Relaxed structures from a DFT study of the etch step (*Si)2(*SiH)Si(NH2) + H2O(g) + H2O(g) → (*Si)2(*SiH)Si(OH) + H2O(g) + NH3(g) (H2O replacing NH2, with a second H2O as the proton's relay) on Si(100)-(2×1), with one NH2 and one H on each dimer, and every NH2 on the same side of the row

They can include metastable forms, forms that only their symmetry keeps from distorting, and reference structures, such as a clean host or a free molecule. Many lattices were held, and may come from another functional. Learned potentials proposed many of the starting structures, and made any amorphous part.

A slab (32 H, 4 N, 2 O and 56 Si atoms), relaxed in r2SCAN+rVV10 with the first 32 atoms held:
94
Lattice="10.8715 0 0 0 10.8715 0 0 0 27.5" pbc="T T F"
H 0.806 0.806 6.005
H 6.239 0.804 6
H 1.912 1.912 6.005
H 7.35 1.914 6
H 3.524 3.524 6.005
H 8.957 3.522 6
H 4.63 4.63 6.005
H 10.068 4.632 6
H 0.804 6.239 6
H 6.242 6.242 6.005
H 7.348 7.348 6.005
H 1.914 7.35 6
H 3.522 8.957 6
H 8.959 8.959 6.005
H 4.632 10.068 6
H 10.066 10.066 6.005
Si 0 0 6.928
Si 5.436 0 6.928
Si 2.718 2.718 6.928
Si 8.154 2.718 6.928
Si 0 5.436 6.928
Si 5.436 5.436 6.928
Si 2.718 8.154 6.928
Si 8.154 8.154 6.928
Si 4.077 1.359 8.287
Si 9.513 1.359 8.287
Si 1.359 4.077 8.287
Si 6.795 4.077 8.287
Si 4.077 6.795 8.287
Si 9.513 6.795 8.287
Si 1.359 9.513 8.287
Si 6.795 9.513 8.287
Si 8.129 0.029 9.642
Si 5.464 2.697 9.643
Si 10.843 2.742 9.641
Si 8.168 5.412 9.642
Si 2.7 5.458 9.642
Si 0.026 8.135 9.641
Si 5.412 8.175 9.645
Si 2.74 10.842 9.638
Si 1.351 1.348 10.904
Si 4.089 4.083 10.919
Si 6.784 6.786 10.924
Si 9.515 9.521 10.91
Si 6.797 1.364 11.086
Si 9.498 4.072 11.078
Si 1.369 6.8 11.075
Si 4.079 9.514 11.083
Si 10.868 0.004 12.243
Si 2.731 2.693 12.196
Si 8.164 8.147 12.208
Si 5.435 5.433 12.271
Si 0.001 5.433 12.446
Si 5.441 0.001 12.479
Si 8.147 2.72 12.504
Si 2.734 8.147 12.489
Si 1.443 3.99 13.646
Si 4.016 1.449 13.717
Si 9.452 6.867 13.689
Si 6.883 9.427 13.692
Si 1.292 9.583 13.717
Si 9.59 1.293 13.751
Si 6.715 4.148 13.772
Si 4.166 6.735 13.773
Si 2.223 0.511 14.918
Si 0.541 2.238 14.943
Si 3.18 4.929 14.928
Si 7.677 5.957 14.935
Si 10.36 8.663 14.909
Si 4.906 3.23 14.988
Si 5.977 7.685 14.999
Si 8.631 10.374 14.951
H 2.584 0.152 16.328
H 8.203 5.603 16.29
H 10.742 8.266 16.305
H 5.234 2.794 16.373
H 1.823 6.12 16.397
N 2.507 5.373 16.521
N 8.034 10.828 16.512
N 0.307 2.763 16.605
N 5.698 8.302 16.602
H 5.279 9.225 16.631
H 10.382 3.365 16.782
H 1.979 4.579 16.891
H 7.551 10.112 17.043
H 8.593 0.543 17.116
H 0.333 2.037 17.312
H 5.213 7.711 17.274
O 6.056 5.051 17.73
H 6.829 5.62 17.787
H 3.388 6.103 17.806
H 5.344 5.559 18.168
O 3.927 6.587 18.502
H 3.487 6.433 19.343

A slab (32 H, 4 N, 2 O and 56 Si atoms), relaxed in r2SCAN+rVV10 with the first 32 atoms held:
94
Lattice="10.8715 0 0 0 10.8715 0 0 0 27.5" pbc="T T F"
H 0.806 0.806 6.005
H 6.239 0.804 6
H 1.912 1.912 6.005
H 7.35 1.914 6
H 3.524 3.524 6.005
H 8.957 3.522 6
H 4.63 4.63 6.005
H 10.068 4.632 6
H 0.804 6.239 6
H 6.242 6.242 6.005
H 7.348 7.348 6.005
H 1.914 7.35 6
H 3.522 8.957 6
H 8.959 8.959 6.005
H 4.632 10.068 6
H 10.066 10.066 6.005
Si 0 0 6.928
Si 5.436 0 6.928
Si 2.718 2.718 6.928
Si 8.154 2.718 6.928
Si 0 5.436 6.928
Si 5.436 5.436 6.928
Si 2.718 8.154 6.928
Si 8.154 8.154 6.928
Si 4.077 1.359 8.287
Si 9.513 1.359 8.287
Si 1.359 4.077 8.287
Si 6.795 4.077 8.287
Si 4.077 6.795 8.287
Si 9.513 6.795 8.287
Si 1.359 9.513 8.287
Si 6.795 9.513 8.287
Si 8.13 0.026 9.647
Si 5.467 2.696 9.645
Si 10.844 2.741 9.638
Si 8.16 5.417 9.639
Si 2.703 5.459 9.639
Si 0.018 8.142 9.646
Si 5.412 8.177 9.645
Si 2.745 10.836 9.635
Si 1.35 1.337 10.894
Si 4.099 4.093 10.918
Si 6.788 6.797 10.928
Si 9.5 9.513 10.932
Si 6.793 1.355 11.092
Si 9.487 4.07 11.063
Si 1.379 6.812 11.065
Si 4.09 9.524 11.085
Si 10.864 0.006 12.245
Si 2.755 2.67 12.17
Si 8.136 8.155 12.248
Si 5.428 5.461 12.279
Si 10.865 5.443 12.405
Si 8.144 2.719 12.497
Si 2.74 8.161 12.487
Si 5.49 10.825 12.503
Si 1.4 3.953 13.566
Si 4.031 1.413 13.701
Si 9.483 6.874 13.684
Si 1.294 9.591 13.719
Si 9.559 1.269 13.753
Si 6.742 4.191 13.754
Si 4.174 6.779 13.796
Si 6.798 9.294 13.788
Si 3.162 4.895 14.762
Si 2.221 0.522 14.917
Si 0.523 2.231 14.898
Si 4.906 3.234 14.919
Si 7.737 5.98 14.945
Si 10.361 8.677 14.912
Si 8.575 10.344 14.933
Si 5.835 7.506 15.378
H 5.303 9.717 16.154
H 2.573 0.182 16.335
H 8.229 5.451 16.269
H 1.645 6.006 16.29
H 10.748 8.264 16.305
H 5.184 2.92 16.36
N 2.291 5.225 16.422
N 0.319 2.891 16.543
N 5.521 8.799 16.515
N 8.028 10.837 16.506
H 1.696 4.399 16.647
H 5.834 5.494 16.613
H 10.326 3.413 16.665
O 5.373 6.338 16.668
H 7.41 10.179 16.974
H 8.683 0.376 17.157
H 0.362 2.197 17.283
H 2.87 5.479 17.251
H 4.969 8.591 17.338
H 4.44 6.396 17.982
O 3.65 6.352 18.592
H 3.963 5.982 19.421

A slab (32 H, 4 N, 2 O and 56 Si atoms), relaxed in r2SCAN+rVV10 with the first 32 atoms held:
94
Lattice="10.8715 0 0 0 10.8715 0 0 0 27.5" pbc="T T F"
H 0.806 0.806 6.005
H 6.239 0.804 6
H 1.912 1.912 6.005
H 7.35 1.914 6
H 3.524 3.524 6.005
H 8.957 3.522 6
H 4.63 4.63 6.005
H 10.068 4.632 6
H 0.804 6.239 6
H 6.242 6.242 6.005
H 7.348 7.348 6.005
H 1.914 7.35 6
H 3.522 8.957 6
H 8.959 8.959 6.005
H 4.632 10.068 6
H 10.066 10.066 6.005
Si 0 0 6.928
Si 5.436 0 6.928
Si 2.718 2.718 6.928
Si 8.154 2.718 6.928
Si 0 5.436 6.928
Si 5.436 5.436 6.928
Si 2.718 8.154 6.928
Si 8.154 8.154 6.928
Si 4.077 1.359 8.287
Si 9.513 1.359 8.287
Si 1.359 4.077 8.287
Si 6.795 4.077 8.287
Si 4.077 6.795 8.287
Si 9.513 6.795 8.287
Si 1.359 9.513 8.287
Si 6.795 9.513 8.287
Si 8.13 0.026 9.647
Si 5.468 2.695 9.645
Si 10.844 2.741 9.638
Si 8.16 5.417 9.639
Si 2.703 5.458 9.64
Si 0.018 8.142 9.646
Si 5.412 8.176 9.645
Si 2.746 10.836 9.635
Si 1.35 1.336 10.893
Si 4.1 4.093 10.918
Si 6.788 6.796 10.928
Si 9.499 9.512 10.932
Si 6.793 1.355 11.092
Si 9.487 4.07 11.063
Si 1.378 6.812 11.065
Si 4.091 9.523 11.086
Si 10.864 0.006 12.244
Si 2.755 2.669 12.169
Si 8.136 8.154 12.248
Si 5.428 5.461 12.28
Si 10.864 5.443 12.405
Si 8.144 2.718 12.498
Si 2.74 8.16 12.487
Si 5.49 10.824 12.503
Si 1.4 3.952 13.564
Si 4.03 1.412 13.7
Si 9.481 6.873 13.684
Si 1.294 9.59 13.718
Si 9.559 1.268 13.753
Si 6.743 4.191 13.756
Si 4.174 6.779 13.796
Si 6.798 9.294 13.789
Si 3.162 4.893 14.761
Si 2.221 0.521 14.916
Si 0.523 2.23 14.896
Si 4.907 3.232 14.918
Si 7.735 5.981 14.95
Si 10.362 8.676 14.91
Si 8.576 10.343 14.933
Si 5.833 7.508 15.379
H 5.317 9.721 16.167
H 2.572 0.182 16.335
H 8.231 5.454 16.272
H 1.66 6.006 16.304
H 10.751 8.264 16.304
H 5.182 2.919 16.359
N 2.296 5.214 16.425
N 0.323 2.892 16.541
N 5.525 8.798 16.52
N 8.032 10.835 16.508
H 1.692 4.392 16.639
H 5.778 5.476 16.57
H 10.329 3.412 16.667
O 5.367 6.342 16.67
H 7.421 10.174 16.978
H 8.689 0.376 17.156
H 0.374 2.201 17.283
H 2.878 5.447 17.258
H 4.973 8.589 17.343
H 4.448 6.357 18
O 3.666 6.275 18.615
H 3.994 5.875 19.425

A slab (32 H, 4 N, 2 O and 56 Si atoms), relaxed in r2SCAN+rVV10 with the first 32 atoms held:
94
Lattice="10.8715 0 0 0 10.8715 0 0 0 27.5" pbc="T T F"
H 0.806 0.806 6.005
H 6.239 0.804 6
H 1.912 1.912 6.005
H 7.35 1.914 6
H 3.524 3.524 6.005
H 8.957 3.522 6
H 4.63 4.63 6.005
H 10.068 4.632 6
H 0.804 6.239 6
H 6.242 6.242 6.005
H 7.348 7.348 6.005
H 1.914 7.35 6
H 3.522 8.957 6
H 8.959 8.959 6.005
H 4.632 10.068 6
H 10.066 10.066 6.005
Si 0 0 6.928
Si 5.436 0 6.928
Si 2.718 2.718 6.928
Si 8.154 2.718 6.928
Si 0 5.436 6.928
Si 5.436 5.436 6.928
Si 2.718 8.154 6.928
Si 8.154 8.154 6.928
Si 4.077 1.359 8.287
Si 9.513 1.359 8.287
Si 1.359 4.077 8.287
Si 6.795 4.077 8.287
Si 4.077 6.795 8.287
Si 9.513 6.795 8.287
Si 1.359 9.513 8.287
Si 6.795 9.513 8.287
Si 8.131 0.025 9.642
Si 5.461 2.699 9.639
Si 10.848 2.743 9.639
Si 8.171 5.414 9.642
Si 2.696 5.459 9.647
Si 0.029 8.131 9.643
Si 5.411 8.175 9.639
Si 2.734 10.847 9.642
Si 1.353 1.36 10.916
Si 4.087 4.082 10.919
Si 6.78 6.788 10.918
Si 9.52 9.517 10.912
Si 6.797 1.367 11.076
Si 9.515 4.08 11.072
Si 1.363 6.797 11.089
Si 4.066 9.501 11.072
Si 10.868 0.005 12.245
Si 2.746 2.696 12.216
Si 8.168 8.138 12.208
Si 5.434 5.434 12.26
Si 5.43 10.862 12.445
Si 8.162 2.729 12.474
Si 0.01 5.422 12.479
Si 2.739 8.133 12.502
Si 9.576 1.3 13.736
Si 4.021 1.411 13.709
Si 1.475 3.981 13.689
Si 6.738 4.15 13.727
Si 9.435 6.863 13.72
Si 6.866 9.431 13.656
Si 1.291 9.589 13.723
Si 4.16 6.689 13.786
Si 2.206 0.522 14.927
Si 0.493 2.251 14.937
Si 4.917 3.234 14.87
Si 10.306 8.719 14.896
Si 8.583 10.399 14.928
Si 7.637 5.958 14.951
H 1.333 6.907 15.003
Si 5.953 7.701 14.961
Si 3.103 4.979 15.099
N 1.688 6.335 15.768
H 0.887 5.848 16.173
H 2.582 0.148 16.331
H 5.319 2.804 16.261
H 8.03 5.588 16.348
H 10.636 8.383 16.321
N 0.005 2.86 16.495
H 2.058 6.962 16.49
N 5.648 8.364 16.55
H 5.163 9.257 16.514
N 8.003 10.782 16.522
O 3.147 4.698 16.81
H 7.4 10.069 16.926
H 10.079 2.454 16.963
H 3.801 4.013 17.005
H 8.682 0.205 17.213
H 0.725 3.109 17.161
H 5.14 7.781 17.211
H 3.33 6.088 17.861
O 3.353 7.029 18.143
H 3.098 7.04 19.07

A slab (32 H, 4 N, 2 O and 56 Si atoms), relaxed in r2SCAN+rVV10 with the first 32 atoms held:
94
Lattice="10.8715 0 0 0 10.8715 0 0 0 27.5" pbc="T T F"
H 0.806 0.806 6.005
H 6.239 0.804 6
H 1.912 1.912 6.005
H 7.35 1.914 6
H 3.524 3.524 6.005
H 8.957 3.522 6
H 4.63 4.63 6.005
H 10.068 4.632 6
H 0.804 6.239 6
H 6.242 6.242 6.005
H 7.348 7.348 6.005
H 1.914 7.35 6
H 3.522 8.957 6
H 8.959 8.959 6.005
H 4.632 10.068 6
H 10.066 10.066 6.005
Si 0 0 6.928
Si 5.436 0 6.928
Si 2.718 2.718 6.928
Si 8.154 2.718 6.928
Si 0 5.436 6.928
Si 5.436 5.436 6.928
Si 2.718 8.154 6.928
Si 8.154 8.154 6.928
Si 4.077 1.359 8.287
Si 9.513 1.359 8.287
Si 1.359 4.077 8.287
Si 6.795 4.077 8.287
Si 4.077 6.795 8.287
Si 9.513 6.795 8.287
Si 1.359 9.513 8.287
Si 6.795 9.513 8.287
Si 8.133 0.021 9.641
Si 5.456 2.701 9.643
Si 10.848 2.744 9.64
Si 8.174 5.413 9.641
Si 2.693 5.459 9.643
Si 0.027 8.129 9.641
Si 5.414 8.174 9.639
Si 2.736 10.849 9.641
Si 1.355 1.362 10.916
Si 4.073 4.081 10.923
Si 6.793 6.794 10.918
Si 9.514 9.507 10.913
Si 6.801 1.366 11.072
Si 9.52 4.086 11.076
Si 1.355 6.788 11.084
Si 4.069 9.503 11.069
Si 10.868 -0.001 12.23
Si 2.717 2.714 12.238
Si 5.43 5.444 12.244
Si 8.182 8.124 12.229
Si 5.443 10.859 12.443
Si 8.17 2.724 12.469
Si 0.001 5.433 12.495
Si 2.722 8.138 12.48
Si 9.584 1.288 13.726
Si 4.026 1.411 13.695
Si 1.425 3.995 13.738
Si 6.741 4.158 13.707
Si 6.876 9.432 13.664
Si 1.283 9.573 13.704
Si 4.162 6.738 13.76
Si 9.457 6.859 13.763
Si 2.236 0.484 14.9
Si 4.965 3.194 14.896
Si 3.259 4.891 14.914
Si 7.63 5.959 14.938
Si 10.34 8.705 14.919
Si 8.606 10.388 14.933
Si 0.529 2.177 14.954
Si 5.966 7.701 14.975
H 2.591 0.127 16.315
H 5.31 2.849 16.313
H 7.948 5.557 16.346
H 10.711 8.421 16.34
N 10.842 5.67 16.433
O 2.92 5.255 16.534
N 7.994 10.815 16.501
H 0.812 6.205 16.618
N 5.745 8.266 16.603
N 0.197 2.527 16.652
H 5.063 9.006 16.73
H 0.119 4.73 16.796
H 10.102 2.74 16.876
H 7.39 10.11 16.917
H 2.368 4.588 16.96
H 10.088 6.095 16.962
H 8.648 0.288 17.192
H 0.531 1.828 17.305
H 5.589 7.526 17.29
H 4.439 5.482 17.555
H 5.879 4.984 17.736
O 5.274 5.678 18.019

A slab (32 H, 4 N, 2 O and 56 Si atoms), relaxed in r2SCAN+rVV10 with the first 32 atoms held:
94
Lattice="10.8715 0 0 0 10.8715 0 0 0 27.5" pbc="T T F"
H 0.806 0.806 6.005
H 6.239 0.804 6
H 1.912 1.912 6.005
H 7.35 1.914 6
H 3.524 3.524 6.005
H 8.957 3.522 6
H 4.63 4.63 6.005
H 10.068 4.632 6
H 0.804 6.239 6
H 6.242 6.242 6.005
H 7.348 7.348 6.005
H 1.914 7.35 6
H 3.522 8.957 6
H 8.959 8.959 6.005
H 4.632 10.068 6
H 10.066 10.066 6.005
Si 0 0 6.928
Si 5.436 0 6.928
Si 2.718 2.718 6.928
Si 8.154 2.718 6.928
Si 0 5.436 6.928
Si 5.436 5.436 6.928
Si 2.718 8.154 6.928
Si 8.154 8.154 6.928
Si 4.077 1.359 8.287
Si 9.513 1.359 8.287
Si 1.359 4.077 8.287
Si 6.795 4.077 8.287
Si 4.077 6.795 8.287
Si 9.513 6.795 8.287
Si 1.359 9.513 8.287
Si 6.795 9.513 8.287
Si 8.132 0.026 9.642
Si 5.462 2.699 9.642
Si 10.845 2.741 9.641
Si 8.172 5.41 9.642
Si 2.698 5.459 9.642
Si 0.026 8.133 9.641
Si 5.414 8.174 9.641
Si 2.738 10.846 9.639
Si 1.35 1.351 10.91
Si 4.084 4.083 10.919
Si 6.788 6.787 10.918
Si 9.517 9.517 10.913
Si 6.806 1.371 11.08
Si 9.503 4.071 11.079
Si 1.361 6.794 11.077
Si 4.076 9.508 11.073
Si 10.863 0.008 12.246
Si 2.723 2.705 12.207
Si 8.166 8.141 12.213
Si 5.438 5.435 12.259
Si 5.445 -0.001 12.454
Si 8.16 2.717 12.505
Si 10.87 5.427 12.462
Si 2.728 8.144 12.48
Si 4.017 1.428 13.695
Si 1.43 3.985 13.681
Si 9.441 6.855 13.709
Si 6.877 9.436 13.68
Si 1.292 9.579 13.708
Si 9.598 1.296 13.767
Si 6.728 4.156 13.754
Si 4.165 6.737 13.757
Si 2.232 0.501 14.907
Si 4.905 3.225 14.925
Si 3.192 4.928 14.921
Si 10.366 8.655 14.908
Si 8.643 10.354 14.937
Si 0.543 2.22 14.981
Si 7.653 5.961 14.957
Si 5.973 7.692 14.979
H 2.611 0.131 16.312
H 5.222 2.825 16.333
H 10.732 8.289 16.316
H 8.06 5.617 16.35
N 0.278 2.675 16.643
N 2.74 5.325 16.588
N 5.728 8.251 16.612
N 8.059 10.747 16.552
H 7.861 1.809 16.657
O 8.167 2.737 16.738
H 2.322 6.246 16.685
H 5.016 8.963 16.737
H 7.373 3.283 16.755
H 10.191 2.941 16.866
H 7.368 10.072 16.88
H 2.074 4.652 16.967
H 0.612 2.017 17.337
H 5.587 7.498 17.285
H 8.782 10.822 17.261
H 4.354 5.401 17.46
O 5.291 5.54 17.749
H 5.386 5.044 18.567

A slab (32 H, 4 N, 2 O and 56 Si atoms), relaxed in r2SCAN+rVV10 with the first 32 atoms held:
94
Lattice="10.8715 0 0 0 10.8715 0 0 0 27.5" pbc="T T F"
H 0.806 0.806 6.005
H 6.239 0.804 6
H 1.912 1.912 6.005
H 7.35 1.914 6
H 3.524 3.524 6.005
H 8.957 3.522 6
H 4.63 4.63 6.005
H 10.068 4.632 6
H 0.804 6.239 6
H 6.242 6.242 6.005
H 7.348 7.348 6.005
H 1.914 7.35 6
H 3.522 8.957 6
H 8.959 8.959 6.005
H 4.632 10.068 6
H 10.066 10.066 6.005
Si 0 0 6.928
Si 5.436 0 6.928
Si 2.718 2.718 6.928
Si 8.154 2.718 6.928
Si 0 5.436 6.928
Si 5.436 5.436 6.928
Si 2.718 8.154 6.928
Si 8.154 8.154 6.928
Si 4.077 1.359 8.287
Si 9.513 1.359 8.287
Si 1.359 4.077 8.287
Si 6.795 4.077 8.287
Si 4.077 6.795 8.287
Si 9.513 6.795 8.287
Si 1.359 9.513 8.287
Si 6.795 9.513 8.287
Si 8.129 0.025 9.639
Si 5.451 2.702 9.644
Si 10.848 2.742 9.641
Si 8.175 5.415 9.641
Si 2.697 5.458 9.644
Si 0.029 8.123 9.638
Si 5.413 8.176 9.643
Si 2.744 10.847 9.64
Si 1.363 1.361 10.909
Si 4.075 4.084 10.933
Si 6.791 6.791 10.919
Si 9.513 9.504 10.899
Si 6.788 1.362 11.073
Si 9.513 4.081 11.076
Si 1.365 6.792 11.084
Si 4.075 9.508 11.08
Si 2.711 2.717 12.242
Si 8.16 8.152 12.22
Si 0.011 10.853 12.205
Si 5.439 5.442 12.255
Si 8.149 2.722 12.464
Si 0.005 5.432 12.481
Si 2.734 8.138 12.489
Si 5.439 10.866 12.471
Si 9.593 1.276 13.666
Si 4.008 1.428 13.716
Si 1.437 4.009 13.746
Si 6.732 4.151 13.735
Si 9.439 6.866 13.712
Si 6.885 9.444 13.705
Si 1.286 9.574 13.709
Si 4.18 6.738 13.766
Si 2.201 0.505 14.914
Si 0.479 2.202 14.925
Si 4.933 3.217 14.938
Si 10.357 8.665 14.924
Si 8.672 10.395 14.937
Si 3.24 4.94 14.975
Si 7.662 5.943 14.951
Si 5.994 7.688 15
H 2.564 0.136 16.323
H 5.3 2.817 16.335
H 8.085 5.562 16.332
H 10.735 8.294 16.325
N 8.376 0.068 16.575
H 7.774 0.882 16.648
N 0.024 2.566 16.594
N 2.937 5.364 16.645
N 5.793 8.23 16.629
H 10.445 3.467 16.723
H 2.336 6.164 16.811
H 5.184 9.021 16.796
H 10.287 1.853 16.994
H 2.646 4.569 17.225
H 8.011 10.224 17.197
H 5.659 7.503 17.333
H 4.525 5.546 17.504
H 1.569 2.639 17.576
H 3.018 2.12 17.756
O 5.427 5.648 17.898
O 2.432 2.838 18.017
H 5.414 5.122 18.702

A slab (32 H, 4 N, 2 O and 56 Si atoms), relaxed in r2SCAN+rVV10 with the first 32 atoms held:
94
Lattice="10.8715 0 0 0 10.8715 0 0 0 27.5" pbc="T T F"
H 0.806 0.806 6.005
H 6.239 0.804 6
H 1.912 1.912 6.005
H 7.35 1.914 6
H 3.524 3.524 6.005
H 8.957 3.522 6
H 4.63 4.63 6.005
H 10.068 4.632 6
H 0.804 6.239 6
H 6.242 6.242 6.005
H 7.348 7.348 6.005
H 1.914 7.35 6
H 3.522 8.957 6
H 8.959 8.959 6.005
H 4.632 10.068 6
H 10.066 10.066 6.005
Si 0 0 6.928
Si 5.436 0 6.928
Si 2.718 2.718 6.928
Si 8.154 2.718 6.928
Si 0 5.436 6.928
Si 5.436 5.436 6.928
Si 2.718 8.154 6.928
Si 8.154 8.154 6.928
Si 4.077 1.359 8.287
Si 9.513 1.359 8.287
Si 1.359 4.077 8.287
Si 6.795 4.077 8.287
Si 4.077 6.795 8.287
Si 9.513 6.795 8.287
Si 1.359 9.513 8.287
Si 6.795 9.513 8.287
Si 8.129 0.025 9.639
Si 5.451 2.701 9.645
Si 10.848 2.742 9.641
Si 8.175 5.415 9.641
Si 2.697 5.457 9.644
Si 0.029 8.124 9.638
Si 5.413 8.176 9.642
Si 2.743 10.847 9.64
Si 1.363 1.361 10.91
Si 4.075 4.084 10.933
Si 6.792 6.792 10.918
Si 9.513 9.504 10.899
Si 6.789 1.362 11.073
Si 9.514 4.081 11.077
Si 1.365 6.791 11.083
Si 4.074 9.508 11.08
Si 2.711 2.717 12.242
Si 8.16 8.151 12.22
Si 0.012 10.852 12.206
Si 5.438 5.443 12.255
Si 8.15 2.722 12.465
Si 0.006 5.431 12.482
Si 2.732 8.138 12.488
Si 5.44 10.864 12.471
Si 9.593 1.276 13.667
Si 4.009 1.428 13.716
Si 1.437 4.008 13.747
Si 6.732 4.152 13.734
Si 9.439 6.866 13.711
Si 6.884 9.441 13.706
Si 1.286 9.573 13.711
Si 4.179 6.739 13.765
Si 2.203 0.503 14.914
Si 0.481 2.2 14.927
Si 4.934 3.216 14.936
Si 7.662 5.945 14.95
Si 10.355 8.664 14.925
Si 8.67 10.395 14.936
Si 3.241 4.94 14.973
Si 5.992 7.686 15.002
H 2.569 0.134 16.322
H 5.302 2.817 16.332
H 8.085 5.566 16.331
H 10.73 8.292 16.327
N 8.374 0.064 16.574
H 7.785 0.886 16.649
N 0.027 2.561 16.597
N 2.943 5.364 16.644
N 5.788 8.226 16.631
H 10.449 3.463 16.728
H 2.348 6.167 16.813
H 5.174 9.014 16.795
H 10.289 1.848 16.995
H 2.65 4.569 17.224
H 7.996 10.221 17.189
H 5.659 7.503 17.338
H 4.536 5.535 17.497
H 1.574 2.633 17.572
H 3.027 2.117 17.723
O 5.442 5.631 17.883
O 2.443 2.829 18.003
H 5.444 5.072 18.665

A slab (32 H, 4 N, 2 O and 56 Si atoms), relaxed in r2SCAN+rVV10 with the first 32 atoms held:
94
Lattice="10.8715 0 0 0 10.8715 0 0 0 27.5" pbc="T T F"
H 0.806 0.806 6.005
H 6.239 0.804 6
H 1.912 1.912 6.005
H 7.35 1.914 6
H 3.524 3.524 6.005
H 8.957 3.522 6
H 4.63 4.63 6.005
H 10.068 4.632 6
H 0.804 6.239 6
H 6.242 6.242 6.005
H 7.348 7.348 6.005
H 1.914 7.35 6
H 3.522 8.957 6
H 8.959 8.959 6.005
H 4.632 10.068 6
H 10.066 10.066 6.005
Si 0 0 6.928
Si 5.436 0 6.928
Si 2.718 2.718 6.928
Si 8.154 2.718 6.928
Si 0 5.436 6.928
Si 5.436 5.436 6.928
Si 2.718 8.154 6.928
Si 8.154 8.154 6.928
Si 4.077 1.359 8.287
Si 9.513 1.359 8.287
Si 1.359 4.077 8.287
Si 6.795 4.077 8.287
Si 4.077 6.795 8.287
Si 9.513 6.795 8.287
Si 1.359 9.513 8.287
Si 6.795 9.513 8.287
Si 8.132 0.024 9.643
Si 5.462 2.698 9.641
Si 10.846 2.742 9.64
Si 8.171 5.412 9.64
Si 2.695 5.461 9.642
Si 0.026 8.135 9.642
Si 5.412 8.176 9.641
Si 2.738 10.844 9.64
Si 1.349 1.35 10.909
Si 4.085 4.085 10.913
Si 6.788 6.79 10.916
Si 9.517 9.516 10.917
Si 6.799 1.364 11.08
Si 9.506 4.076 11.075
Si 1.365 6.802 11.081
Si 4.073 9.507 11.078
Si 10.866 0.006 12.249
Si 2.73 2.7 12.199
Si 8.166 8.139 12.216
Si 5.429 5.444 12.253
Si 8.16 2.717 12.488
Si -0.001 5.436 12.46
Si 2.729 8.149 12.496
Si 5.443 10.862 12.462
Si 4.013 1.425 13.7
Si 1.444 3.993 13.659
Si 6.728 4.158 13.725
Si 9.449 6.865 13.717
Si 6.875 9.423 13.683
Si 1.285 9.585 13.727
Si 9.587 1.294 13.757
Si 4.167 6.735 13.773
Si 2.219 0.516 14.925
Si 4.924 3.222 14.911
Si 3.195 4.919 14.932
Si 7.662 5.944 14.947
Si 10.349 8.675 14.926
Si 0.535 2.245 14.951
Si 5.982 7.678 15
Si 8.61 10.378 14.95
H 2.596 0.167 16.334
H 5.302 2.809 16.299
H 8.057 5.556 16.336
H 10.729 8.296 16.324
N 7.968 10.814 16.499
N 0.296 2.798 16.598
N 2.669 5.271 16.582
N 5.752 8.213 16.628
H 10.355 3.379 16.772
H 1.849 4.725 16.846
H 2.492 6.249 16.783
H 5.002 8.867 16.813
H 7.377 10.108 16.929
H 8.567 0.38 17.186
H 0.38 2.113 17.338
H 5.85 7.539 17.393
H 3.789 4.636 17.852
H 4.786 3.498 18.153
O 4.384 4.274 18.559
H 5.567 5.505 18.74
O 6.22 6.246 18.745
H 6.298 6.51 19.665

A slab (27 H, 3 N, 1 O and 56 Si atoms), relaxed in r2SCAN+rVV10 with the first 32 atoms held:
87
Lattice="10.8715 0 0 0 10.8715 0 0 0 27.5" pbc="T T F"
H 0.806 0.806 6.005
H 6.239 0.804 6
H 1.912 1.912 6.005
H 7.35 1.914 6
H 3.524 3.524 6.005
H 8.957 3.522 6
H 4.63 4.63 6.005
H 10.068 4.632 6
H 0.804 6.239 6
H 6.242 6.242 6.005
H 7.348 7.348 6.005
H 1.914 7.35 6
H 3.522 8.957 6
H 8.959 8.959 6.005
H 4.632 10.068 6
H 10.066 10.066 6.005
Si 0 0 6.928
Si 5.436 0 6.928
Si 2.718 2.718 6.928
Si 8.154 2.718 6.928
Si 0 5.436 6.928
Si 5.436 5.436 6.928
Si 2.718 8.154 6.928
Si 8.154 8.154 6.928
Si 4.077 1.359 8.287
Si 9.513 1.359 8.287
Si 1.359 4.077 8.287
Si 6.795 4.077 8.287
Si 4.077 6.795 8.287
Si 9.513 6.795 8.287
Si 1.359 9.513 8.287
Si 6.795 9.513 8.287
Si 8.132 0.023 9.642
Si 5.464 2.695 9.64
Si 10.848 2.741 9.64
Si 8.169 5.414 9.643
Si 2.695 5.461 9.642
Si 0.023 8.136 9.642
Si 5.412 8.176 9.643
Si 2.741 10.843 9.64
Si 1.355 1.351 10.908
Si 4.085 4.082 10.909
Si 6.786 6.793 10.924
Si 9.513 9.517 10.921
Si 6.798 1.358 11.08
Si 9.507 4.076 11.073
Si 1.362 6.804 11.078
Si 4.073 9.506 11.081
Si -0.001 0.006 12.244
Si 2.738 2.698 12.201
Si 8.16 8.146 12.23
Si 5.425 5.438 12.251
Si 8.163 2.711 12.481
Si 10.87 5.438 12.457
Si 2.723 8.148 12.494
Si 5.444 10.857 12.47
Si 9.601 1.3 13.749
Si 4.015 1.421 13.707
Si 1.45 4 13.653
Si 6.727 4.144 13.717
Si 9.447 6.865 13.721
Si 6.888 9.443 13.715
Si 1.283 9.586 13.728
Si 4.153 6.727 13.767
Si 2.216 0.514 14.928
Si 0.549 2.257 14.945
Si 4.93 3.217 14.918
Si 3.2 4.911 14.939
Si 7.649 5.937 14.929
Si 10.36 8.661 14.942
Si 5.969 7.672 14.972
Si 8.667 10.384 14.971
H 2.589 0.154 16.333
H 5.294 2.838 16.32
H 8.029 5.558 16.328
H 10.736 8.282 16.338
O 2.705 5.268 16.487
N 0.346 2.861 16.582
N 5.704 8.186 16.617
N 8.331 10.86 16.611
H 7.854 0.874 16.737
H 10.543 3.614 16.679
H 5.165 9.037 16.733
H 2.1 4.598 16.84
H 7.888 10.159 17.194
H 0.139 2.162 17.288
H 5.346 7.488 17.259
